Relaxed structures from a DFT study of Al vacancy in CuAl (C2/m)

They can include metastable forms and reference structures, such as a clean host or a free molecule. Learned potentials proposed many of the starting structures, and made any amorphous part.

A periodic cell (Al49Cu50), relaxed in r2SCAN:
99
Lattice="2.0673 10.164 5.6228 -2.0673 10.164 -5.6228 -11.975 0 -0.0005" pbc="T T T"
Al -6.604 10.172 -5.597
Cu -4.281 10.19 -4.353
Cu -10.261 8.13 -4.346
Cu -5.899 8.13 -4.287
Cu -11.902 10.163 -4.269
Cu -10.246 12.199 -4.34
Cu -5.912 12.222 -4.297
Al -7.999 8.106 -3.049
Al -2.056 10.086 -3.048
Al -7.98 12.173 -3.027
Al -2.024 14.226 -3.036
Al -2.163 6.187 -2.921
Al -10.026 6.099 -2.807
Cu -3.999 8.123 -2.828
Al -10.004 10.158 -2.813
Al -4.037 12.194 -2.821
Al -10.016 14.227 -2.809
Al -12.025 8.121 -2.58
Al -5.988 10.066 -2.586
Al -12.043 12.174 -2.603
Al -6.044 14.233 -2.598
Al -5.883 6.231 -2.478
Cu -2.148 4.056 -1.357
Cu -8.107 6.097 -1.369
Cu -8.106 10.153 -1.36
Cu -9.776 4.068 -1.282
Cu -9.763 8.126 -1.273
Cu -2.125 8.163 -1.338
Cu -3.776 10.158 -1.291
Cu -9.772 12.198 -1.284
Cu -2.153 12.195 -1.35
Cu -8.134 14.228 -1.343
Cu -3.794 14.229 -1.285
Cu -9.782 16.26 -1.26
Cu -2.151 16.276 -1.329
Al -4.457 8.001 -0.229
Al -4.489 4.15 -0.068
Al -1.522 6.103 -0.082
Al -10.524 2.033 0.024
Al -1.451 2.031 -0.03
Cu -5.977 2.052 0.001
Al -7.425 4.072 -0.03
Cu -0.007 4.068 -0.003
Al -10.54 6.097 0.026
Cu -5.986 6.094 0.031
Al -7.416 8.118 -0.028
Cu 0 8.129 0.008
Cu -5.967 10.128 -0.004
Al -10.519 10.163 0.019
Al -1.442 10.17 -0.021
Cu -11.971 12.199 -0.006
Al -7.421 12.185 -0.029
Al -4.529 12.176 0.016
Al -10.531 14.233 0.039
Cu -5.982 14.221 0.006
Al -1.456 14.229 -0.029
Al -7.437 16.258 -0.009
Al -4.54 16.261 0.036
Cu -0.009 16.264 0.016
Al -10.538 18.292 0.035
Cu -5.985 18.294 -0.003
Al -1.469 18.295 0.091
Cu -2.213 4.086 1.254
Cu -8.198 6.095 1.273
Cu -2.22 8.115 1.252
Cu -3.846 10.122 1.319
Cu -8.174 10.155 1.275
Cu -9.82 12.193 1.343
Cu -2.189 12.196 1.293
Cu -8.184 14.226 1.286
Cu -3.833 14.22 1.344
Cu -2.217 16.242 1.287
Cu -9.833 4.064 1.35
Cu -3.861 6.11 1.358
Cu -9.832 8.131 1.351
Cu -9.883 16.265 1.39
Al -5.94 6.094 2.604
Al 0.049 8.128 2.598
Al -5.926 10.161 2.585
Al 0.062 12.186 2.591
Al -5.911 14.27 2.599
Al -1.964 6.1 2.806
Al -7.947 8.123 2.813
Al -1.972 10.152 2.803
Al -7.937 12.201 2.808
Al -1.947 14.266 2.808
Al -9.966 6.094 3.039
Al -3.984 8.119 3.014
Al -9.96 10.163 3.026
Al -3.976 12.201 3.019
Al -9.981 14.255 3.022
Cu -6.068 8.129 4.28
Cu -1.721 8.134 4.343
Cu -0.081 10.149 4.275
Cu -7.707 10.16 4.343
Cu -6.057 12.2 4.275
Cu -1.729 12.208 4.324
Al -5.359 10.168 5.599
Cu 2.065 10.162 5.616

A periodic cell (Al49Cu50), relaxed in r2SCAN:
99
Lattice="2.0673 10.164 5.6228 -2.0673 10.164 -5.6228 -11.975 0 -0.0005" pbc="T T T"
Al -6.604 10.163 -5.593
Cu -10.263 8.13 -4.364
Cu -5.901 8.13 -4.316
Cu -11.911 10.162 -4.267
Cu -4.278 10.184 -4.349
Cu -10.254 12.19 -4.341
Cu -5.901 12.196 -4.278
Al -8.002 8.13 -3.059
Al -2.064 6.2 -3.043
Al -2.064 10.059 -3.043
Al -7.985 12.169 -3.024
Al -2.011 14.223 -3.021
Al -10.015 6.107 -2.815
Cu -4.02 8.13 -2.819
Al -10.015 10.153 -2.814
Al -4.018 12.179 -2.804
Al -10.022 14.222 -2.813
Al -5.976 6.198 -2.575
Al -12.019 8.13 -2.579
Al -5.976 10.061 -2.575
Al -12.049 12.17 -2.597
Al -6.051 14.207 -2.596
Cu -8.112 6.097 -1.368
Cu -8.112 10.163 -1.367
Cu -9.784 4.072 -1.285
Cu -2.143 4.084 -1.328
Cu -3.757 6.097 -1.252
Cu -9.755 8.13 -1.274
Cu -2.135 8.13 -1.337
Cu -3.757 10.163 -1.253
Cu -9.784 12.188 -1.285
Cu -2.143 12.176 -1.328
Cu -8.141 14.229 -1.346
Cu -3.797 14.243 -1.298
Cu -9.779 16.259 -1.281
Cu -2.148 16.276 -1.348
Al -10.536 2.037 0.028
Cu -5.989 2.034 0.002
Al -1.458 2.039 -0.02
Al -7.438 4.065 -0.03
Al -4.533 4.06 0.017
Cu -0.01 4.079 -0.001
Al -10.539 6.105 0.02
Cu -5.977 6.099 -0.001
Al -7.411 8.13 -0.04
Al -4.452 8.13 -0.018
Cu -0.002 8.13 -0.005
Al -10.54 10.155 0.02
Cu -5.978 10.161 -0.001
Al -7.438 12.195 -0.03
Al -4.533 12.2 0.016
Cu -0.01 12.181 -0.001
Al -10.537 14.223 0.027
Cu -5.989 14.226 0.001
Al -1.458 14.221 -0.02
Al -7.433 16.264 -0.033
Al -4.536 16.261 0.03
Cu -0.006 16.262 -0.008
Al -10.53 18.294 0.014
Cu -5.987 18.294 -0.019
Al -1.493 6.176 0.062
Al -1.493 10.084 0.062
Al -1.465 18.294 0.082
Cu -9.836 4.073 1.345
Cu -2.19 4.086 1.3
Cu -8.182 6.099 1.269
Cu -3.848 6.088 1.346
Cu -9.825 8.13 1.346
Cu -8.182 10.161 1.269
Cu -3.848 10.173 1.346
Cu -9.836 12.188 1.345
Cu -2.19 12.175 1.3
Cu -8.187 14.234 1.282
Cu -3.834 14.228 1.345
Cu -2.211 16.239 1.274
Cu -9.845 16.263 1.356
Al 0.013 8.131 2.536
Al -5.929 6.095 2.592
Al -5.929 10.165 2.592
Al 0.056 12.2 2.602
Al -5.918 14.255 2.599
Al -1.978 6.135 2.81
Al -7.932 8.13 2.803
Al -1.978 10.125 2.81
Al -7.955 12.203 2.81
Al -1.951 14.245 2.819
Al -3.916 8.131 2.907
Al -9.962 6.109 3.027
Al -9.962 10.151 3.027
Al -3.983 12.217 3.027
Al -9.982 14.254 3.025
Cu -6.03 8.13 4.242
Cu -1.726 8.13 4.316
Cu -0.081 10.148 4.275
Cu -7.712 10.165 4.342
Cu -6.074 12.196 4.278
Cu -1.73 12.181 4.325
Al -5.366 10.16 5.59
Cu 2.061 10.162 5.615

A periodic cell (Al49Cu50), relaxed in r2SCAN:
99
Lattice="2.0673 10.164 5.6228 -2.0673 10.164 -5.6228 -11.975 0 -0.0005" pbc="T T T"
Al -6.585 10.147 -5.56
Cu -2.078 10.152 -5.607
Cu -10.261 8.13 -4.341
Cu -5.825 8.13 -4.25
Cu -11.903 10.165 -4.267
Cu -4.273 10.179 -4.314
Cu -10.245 12.198 -4.34
Cu -5.907 12.217 -4.282
Al -7.973 8.131 -3.055
Al -2.055 6.17 -3.037
Al -2.054 10.091 -3.036
Al -7.983 12.174 -3.022
Al -2.013 14.223 -3.029
Al -10.014 6.104 -2.812
Al -10.014 10.156 -2.812
Al -4.027 12.188 -2.811
Al -10.014 14.223 -2.812
Al -5.998 6.169 -2.587
Al -12.056 8.13 -2.569
Al -5.999 10.091 -2.587
Al -12.045 12.175 -2.602
Al -6.04 14.224 -2.594
Cu -8.125 6.096 -1.358
Cu -2.228 8.13 -1.372
Cu -8.125 10.165 -1.357
Cu -2.146 4.044 -1.342
Cu -9.783 4.063 -1.284
Cu -3.78 6.082 -1.309
Cu -9.768 8.13 -1.283
Cu -3.78 10.179 -1.309
Cu -9.783 12.198 -1.284
Cu -2.146 12.217 -1.342
Cu -8.133 14.232 -1.347
Cu -3.791 14.245 -1.279
Cu -9.782 16.262 -1.277
Cu -2.146 16.275 -1.335
Al -1.468 6.114 -0.064
Al -4.498 8.131 -0.101
Al -1.469 10.147 -0.063
Al -10.533 2.03 0.028
Cu -5.983 2.029 0.002
Al -1.45 2.027 -0.01
Al -7.428 4.067 -0.029
Al -4.536 4.07 0.01
Cu -0.004 4.069 -0.002
Al -10.529 6.1 0.021
Cu -5.975 6.109 -0.017
Al -7.425 8.13 -0.033
Cu -0.002 8.131 0.01
Al -10.529 10.161 0.021
Cu -5.975 10.152 -0.017
Al -7.428 12.194 -0.029
Al -4.536 12.191 0.009
Cu -0.003 12.193 -0.002
Al -10.533 14.231 0.028
Cu -5.983 14.232 0.001
Al -1.45 14.234 -0.01
Al -7.432 16.264 -0.023
Cu -0.011 16.273 0.016
Al -10.536 18.294 0.031
Cu -5.984 18.294 -0.011
Al -4.518 16.278 0.062
Al -1.488 18.294 0.102
Cu -9.828 4.068 1.346
Cu -2.195 4.082 1.278
Cu -8.179 6.098 1.275
Cu -3.84 6.111 1.334
Cu -9.829 8.13 1.348
Cu -2.187 8.13 1.292
Cu -8.179 10.163 1.275
Cu -3.84 10.15 1.334
Cu -9.828 12.193 1.346
Cu -2.195 12.179 1.278
Cu -8.178 14.227 1.283
Cu -3.84 14.208 1.341
Cu -2.206 16.245 1.308
Cu -9.836 16.26 1.356
Al -5.933 6.096 2.584
Al 0.072 8.131 2.619
Al -5.933 10.166 2.584
Al 0.054 12.201 2.593
Al -5.916 14.25 2.601
Al -1.959 6.098 2.811
Al -7.947 8.131 2.811
Al -1.959 10.163 2.811
Al -7.947 12.202 2.811
Al -1.96 14.236 2.811
Al -9.961 6.095 3.037
Al -3.991 8.13 3.003
Al -9.96 10.165 3.037
Al -3.973 12.201 3.029
Al -9.979 14.251 3.02
Cu -6.065 8.131 4.274
Cu -1.732 8.13 4.33
Cu -0.078 10.15 4.288
Cu -7.715 10.163 4.347
Cu -6.066 12.193 4.276
Cu -1.724 12.179 4.344
Al -5.364 10.161 5.601

A periodic cell (Al49Cu50), relaxed in r2SCAN:
99
Lattice="2.0673 10.164 5.6228 -2.0673 10.164 -5.6228 -11.975 0 -0.0005" pbc="T T T"
Al -6.616 10.161 -5.596
Cu -10.263 8.126 -4.35
Cu -4.283 10.205 -4.365
Cu -5.914 8.128 -4.299
Cu -11.914 10.168 -4.261
Cu -10.246 12.193 -4.342
Cu -5.887 12.222 -4.317
Al -2.071 6.289 -3.076
Al -2.075 10.066 -3.052
Al -8.009 8.125 -3.045
Al -7.973 12.178 -3.033
Al -1.995 14.224 -3.025
Al -10.031 6.099 -2.8
Cu -4.039 8.167 -2.816
Al -10.008 10.16 -2.816
Al -4.019 12.183 -2.822
Al -10.013 14.223 -2.812
Al -5.997 6.168 -2.582
Al -12.018 8.159 -2.568
Al -5.986 10.073 -2.589
Al -12.042 12.172 -2.603
Al -6.044 14.225 -2.597
Cu -8.125 6.096 -1.359
Cu -8.113 10.172 -1.363
Cu -9.792 4.066 -1.293
Cu -3.791 6.104 -1.319
Cu -9.775 8.125 -1.27
Cu -2.153 8.13 -1.321
Cu -3.773 10.191 -1.27
Cu -9.772 12.194 -1.284
Cu -2.147 12.197 -1.338
Cu -8.13 14.23 -1.343
Cu -3.796 14.234 -1.306
Cu -9.773 16.262 -1.276
Cu -2.144 16.277 -1.333
Al -1.505 2.117 -0.127
Al -1.497 6.01 -0.143
Al -4.53 8.136 -0.096
Cu -0.016 0.014 0
Al -10.544 2.04 0.034
Cu -5.988 2.036 0
Al -7.425 4.066 -0.029
Al -4.491 4.069 -0.049
Cu -0.011 4.063 0.001
Al -10.543 6.089 0.028
Cu -5.984 6.101 -0.002
Al -7.429 8.134 -0.033
Cu -0.011 8.115 0.012
Al -10.531 10.159 0.025
Cu -5.984 10.173 0.002
Al -1.449 10.162 -0.01
Cu -11.974 12.192 -0.019
Al -7.438 12.209 -0.016
Al -4.519 12.208 0.036
Al -10.53 14.23 0.028
Cu -5.982 14.226 0.02
Al -1.455 14.232 -0.012
Al -7.44 16.248 -0.008
Al -4.525 16.248 0.04
Cu -11.978 16.272 -0.024
Al -10.54 18.3 0.034
Cu -5.99 18.284 -0.011
Al -1.471 18.298 0.105
Cu -9.821 4.066 1.342
Cu -2.174 4.072 1.319
Cu -8.177 6.1 1.273
Cu -3.823 6.091 1.302
Cu -9.829 8.126 1.35
Cu -2.198 8.111 1.27
Cu -3.848 10.148 1.335
Cu -8.181 10.168 1.274
Cu -9.832 12.198 1.349
Cu -2.179 12.199 1.317
Cu -8.221 14.23 1.335
Cu -2.2 16.237 1.309
Cu -3.779 14.229 1.383
Cu -9.854 16.257 1.368
Al -5.923 6.085 2.582
Al 0.057 8.132 2.601
Al -5.933 10.174 2.598
Al 0.058 12.125 2.577
Al -5.912 14.252 2.596
Al -1.95 6.106 2.799
Al -7.939 8.13 2.807
Al -1.983 10.135 2.818
Al -7.962 12.204 2.822
Al -1.721 14.237 2.878
Al -9.96 6.095 3.025
Al -3.984 8.12 3.001
Al -9.956 10.139 3.034
Al -3.973 12.222 3.03
Al -10.162 14.262 3.107
Cu -6.063 8.121 4.273
Cu -1.722 8.122 4.345
Cu -0.081 10.157 4.28
Cu -6.07 12.199 4.274
Cu -1.743 12.171 4.302
Cu -7.72 10.169 4.351
Al -5.371 10.161 5.598

A periodic cell (Al49Cu50), relaxed in r2SCAN:
99
Lattice="2.0673 10.164 5.6228 -2.0673 10.164 -5.6228 -11.975 0 -0.0005" pbc="T T T"
Al -6.61 10.167 -5.589
Cu -10.251 12.218 -4.361
Cu -10.247 8.126 -4.322
Cu -5.911 8.122 -4.285
Cu -11.913 10.166 -4.268
Cu -4.277 10.178 -4.343
Cu -5.907 12.204 -4.28
Al -8.006 8.196 -3.066
Al -2.047 6.184 -3.044
Al -2.056 10.079 -3.035
Al -7.99 12.173 -3.032
Al -2 14.235 -3.034
Cu -4.015 8.144 -2.816
Al -10.032 10.188 -2.809
Al -4.019 12.192 -2.815
Al -10.002 14.217 -2.825
Al -9.81 6.105 -2.739
Al -12.021 8.116 -2.574
Al -5.988 10.101 -2.58
Al -12.04 12.185 -2.61
Al -6.039 14.225 -2.602
Al -6.155 6.161 -2.512
Cu -8.122 10.157 -1.363
Cu -9.798 4.047 -1.314
Cu -2.15 4.068 -1.342
Cu -3.794 6.086 -1.308
Cu -2.148 8.129 -1.32
Cu -9.787 8.154 -1.307
Cu -3.779 10.177 -1.28
Cu -9.775 12.206 -1.275
Cu -2.142 12.209 -1.344
Cu -8.129 14.229 -1.346
Cu -3.786 14.234 -1.286
Cu -9.78 16.262 -1.299
Cu -2.139 16.276 -1.329
Al -7.481 4.156 -0.139
Al -7.477 8.042 -0.146
Al -4.53 8.124 -0.088
Al -10.537 2.03 0.024
Al -1.454 2.027 -0.022
Cu -5.998 2.053 0.002
Al -4.547 4.079 0.022
Cu -0.002 4.063 -0.001
Al -10.489 6.099 -0.036
Cu -5.989 6.103 0.005
Al -1.441 6.099 -0.026
Cu 0.002 8.133 0.008
Cu -5.995 10.143 0.002
Al -10.534 10.169 0.018
Al -1.448 10.169 -0.028
Cu -11.974 12.211 -0.003
Al -7.436 12.193 -0.015
Al -4.54 12.188 0.021
Al -10.509 14.245 0.04
Cu -5.986 14.219 -0.016
Al -1.454 14.247 -0.007
Al -7.438 16.262 -0.012
Al -4.54 16.262 0.028
Cu 0.005 16.265 0.015
Al -10.517 18.283 0.04
Cu -5.987 18.302 -0.025
Cu -0.003 20.315 -0.003
Al -1.471 18.281 0.102
Cu -9.808 4.087 1.314
Cu -2.188 4.069 1.285
Cu -8.161 6.099 1.308
Cu -3.83 6.113 1.327
Cu -9.808 8.112 1.315
Cu -2.189 8.135 1.288
Cu -8.182 10.143 1.256
Cu -3.842 10.147 1.337
Cu -9.832 12.195 1.344
Cu -2.192 12.196 1.284
Cu -8.168 14.238 1.311
Cu -3.845 14.228 1.345
Cu -2.242 16.249 1.341
Cu -9.783 16.266 1.391
Al -5.912 6.096 2.592
Al 0.075 8.123 2.601
Al -5.938 10.168 2.583
Al 0.058 12.205 2.603
Al -5.922 14.193 2.585
Al -1.956 6.1 2.813
Al -7.935 8.138 2.798
Al -1.952 10.163 2.809
Al -7.964 12.177 2.814
Al -1.966 14.233 2.817
Al -9.96 6.097 3.032
Al -3.979 8.132 3.009
Al -9.959 10.158 3.019
Al -3.97 12.176 3.029
Al -9.973 14.271 3.026
Cu -6.063 8.133 4.276
Cu -1.715 8.133 4.339
Cu -0.072 10.142 4.284
Cu -6.069 12.204 4.27
Cu -1.732 12.197 4.341
Cu -7.709 10.156 4.354
Al -5.369 10.169 5.612

A periodic cell (Al49Cu50), relaxed in r2SCAN:
99
Lattice="2.0673 10.164 5.6228 -2.0673 10.164 -5.6228 -11.975 0 -0.0005" pbc="T T T"
Al -6.628 10.154 -5.563
Cu -10.297 8.132 -4.402
Cu -5.907 8.131 -4.315
Cu -11.883 10.167 -4.266
Cu -4.267 10.173 -4.329
Cu -10.241 12.19 -4.319
Cu -5.906 12.207 -4.282
Al -2.013 6.111 -3.037
Al -2.013 10.151 -3.037
Al -7.98 12.177 -3.012
Al -2.008 14.216 -3.027
Al -9.888 6.171 -2.881
Al -9.888 10.091 -2.881
Al -4.077 8.132 -2.803
Al -4.052 12.183 -2.796
Al -10.021 14.226 -2.801
Al -6.122 6.194 -2.615
Al -11.989 8.131 -2.586
Al -6.123 10.067 -2.615
Al -12.017 12.156 -2.588
Al -6.046 14.226 -2.598
Cu -2.142 4.058 -1.356
Cu -2.148 8.131 -1.369
Cu -2.143 12.205 -1.356
Cu -9.788 4.053 -1.298
Cu -8.16 6.035 -1.27
Cu -3.795 6.099 -1.29
Cu -9.72 8.131 -1.336
Cu -8.162 10.227 -1.269
Cu -3.795 10.164 -1.29
Cu -9.789 12.21 -1.298
Cu -8.132 14.23 -1.338
Cu -3.793 14.24 -1.277
Cu -9.775 16.269 -1.283
Cu -2.153 16.269 -1.337
Al -7.458 8.131 -0.116
Cu -11.972 0.009 -0.005
Al -10.518 2.033 0.03
Cu -5.984 2.035 0.002
Al -1.447 2.035 -0.018
Al -7.429 4.05 0.011
Cu -11.972 4.075 0.003
Al -4.537 4.069 0.018
Al -10.51 6.115 -0.024
Cu -5.992 6.103 -0.016
Al -1.45 6.1 -0.036
Cu -11.97 8.131 -0.008
Al -4.547 8.131 0.023
Al -10.51 10.147 -0.024
Cu -5.992 10.159 -0.015
Al -1.45 10.163 -0.037
Cu -11.973 12.187 0.003
Al -7.429 12.213 0.011
Al -4.537 12.193 0.018
Al -10.519 14.229 0.03
Cu -5.984 14.227 0.001
Al -1.447 14.227 -0.018
Cu -11.972 16.254 -0.005
Al -7.43 16.269 -0.035
Al -10.541 18.295 0.026
Cu -5.995 18.296 -0.016
Al -1.441 18.295 0.001
Al -4.561 16.272 0.06
Cu -9.825 4.077 1.336
Cu -2.192 4.071 1.284
Cu -8.178 6.105 1.301
Cu -3.842 6.097 1.338
Cu -9.833 8.131 1.339
Cu -2.195 8.131 1.264
Cu -8.178 10.157 1.301
Cu -3.842 10.165 1.339
Cu -9.825 12.185 1.336
Cu -2.192 12.192 1.284
Cu -8.173 14.237 1.303
Cu -3.838 14.22 1.34
Cu -2.2 16.253 1.294
Cu -9.815 16.259 1.358
Al -5.928 6.092 2.591
Al 0.051 8.131 2.591
Al -5.928 10.171 2.592
Al 0.059 12.21 2.596
Al -5.912 14.25 2.611
Al -1.966 6.103 2.816
Al -7.937 8.131 2.79
Al -1.966 10.159 2.816
Al -7.954 12.2 2.822
Al -1.985 14.243 2.827
Al -9.972 6.102 3.028
Al -3.975 8.131 3.011
Al -9.973 10.161 3.028
Al -3.979 12.201 3.025
Al -9.949 14.27 3.035
Cu -6.063 8.131 4.259
Cu -1.734 8.131 4.339
Cu -7.708 10.158 4.34
Cu -0.086 10.157 4.286
Cu -6.065 12.196 4.285
Cu -1.726 12.187 4.345
Al -5.363 10.158 5.588

A periodic cell (Al49Cu50), relaxed in r2SCAN:
99
Lattice="2.0673 10.164 5.6228 -2.0673 10.164 -5.6228 -11.975 0 -0.0005" pbc="T T T"
Al -6.617 10.165 -5.592
Cu -10.255 8.131 -4.343
Cu -5.911 8.131 -4.281
Cu -11.893 10.161 -4.28
Cu -4.269 10.161 -4.335
Cu -10.252 12.202 -4.347
Cu -5.911 12.186 -4.267
Al -2.013 6.101 -3.032
Al -7.976 8.131 -2.965
Al -2.013 10.16 -3.032
Al -8.004 12.189 -3.027
Al -2.008 14.226 -3.026
Al -10.001 6.108 -2.81
Al -4.044 8.131 -2.796
Al -10.001 10.154 -2.81
Al -4.033 12.192 -2.8
Al -10.021 14.241 -2.824
Al -6.056 6.111 -2.563
Al -12.028 8.131 -2.595
Al -6.056 10.151 -2.563
Al -12.033 12.194 -2.602
Al -6.045 14.231 -2.598
Cu -2.141 8.131 -1.355
Cu -8.137 14.228 -1.351
Cu -2.138 16.262 -1.351
Cu -9.789 4.054 -1.298
Cu -2.143 4.064 -1.347
Cu -8.144 6.124 -1.318
Cu -3.795 6.103 -1.273
Cu -9.788 8.131 -1.282
Cu -8.144 10.137 -1.318
Cu -3.795 10.159 -1.273
Cu -9.789 12.207 -1.298
Cu -2.143 12.198 -1.347
Cu -3.79 14.233 -1.276
Cu -9.773 16.269 -1.299
Al -10.525 2.027 0.015
Al -1.446 2.03 -0.02
Cu -5.991 2.05 -0.003
Cu -11.973 4.074 -0.003
Al -7.442 4.094 -0.034
Al -4.535 4.068 0.032
Al -10.494 6.106 0.012
Cu -5.992 6.109 0.004
Al -1.449 6.102 -0.02
Al -4.527 8.131 0.036
Cu 0 8.131 0.002
Al -10.494 10.156 0.012
Cu -5.992 10.152 0.004
Al -1.449 10.16 -0.02
Cu -11.973 12.187 -0.003
Al -7.442 12.168 -0.034
Al -4.535 12.194 0.032
Al -10.525 14.234 0.015
Cu -5.991 14.211 -0.003
Al -1.446 14.232 -0.02
Cu -11.971 16.266 -0.01
Al -7.439 16.261 -0.023
Al -4.549 16.261 0.031
Al -10.514 18.295 -0.018
Cu -5.991 18.295 0.017
Al -1.448 18.295 -0.022
Cu -9.835 4.06 1.338
Cu -2.189 4.058 1.285
Cu -8.187 6.114 1.254
Cu -9.827 8.131 1.335
Cu -2.196 8.131 1.285
Cu -8.187 10.148 1.254
Cu -9.835 12.201 1.338
Cu -2.189 12.204 1.285
Cu -8.184 14.224 1.276
Cu -9.825 16.264 1.343
Cu -2.202 16.265 1.288
Cu -3.84 6.098 1.352
Cu -3.84 10.164 1.351
Cu -3.844 14.24 1.356
Al -5.941 6.091 2.563
Al 0.054 8.131 2.588
Al -5.941 10.171 2.563
Al 0.059 12.199 2.597
Al -5.936 14.237 2.596
Al -7.847 8.131 2.669
Al -1.959 6.098 2.814
Al -1.959 10.164 2.814
Al -7.953 12.185 2.799
Al -1.966 14.234 2.823
Al -9.949 6.12 3.009
Al -3.982 8.131 3.034
Al -9.949 10.141 3.008
Al -3.978 12.195 3.024
Al -9.966 14.232 3.021
Cu -6.075 8.131 4.276
Cu -1.72 8.131 4.346
Cu -7.706 10.156 4.323
Cu -0.071 10.164 4.272
Cu -6.069 12.198 4.272
Cu -1.723 12.193 4.347
Cu -9.904 10.16 5.612
Al -5.372 10.164 5.6
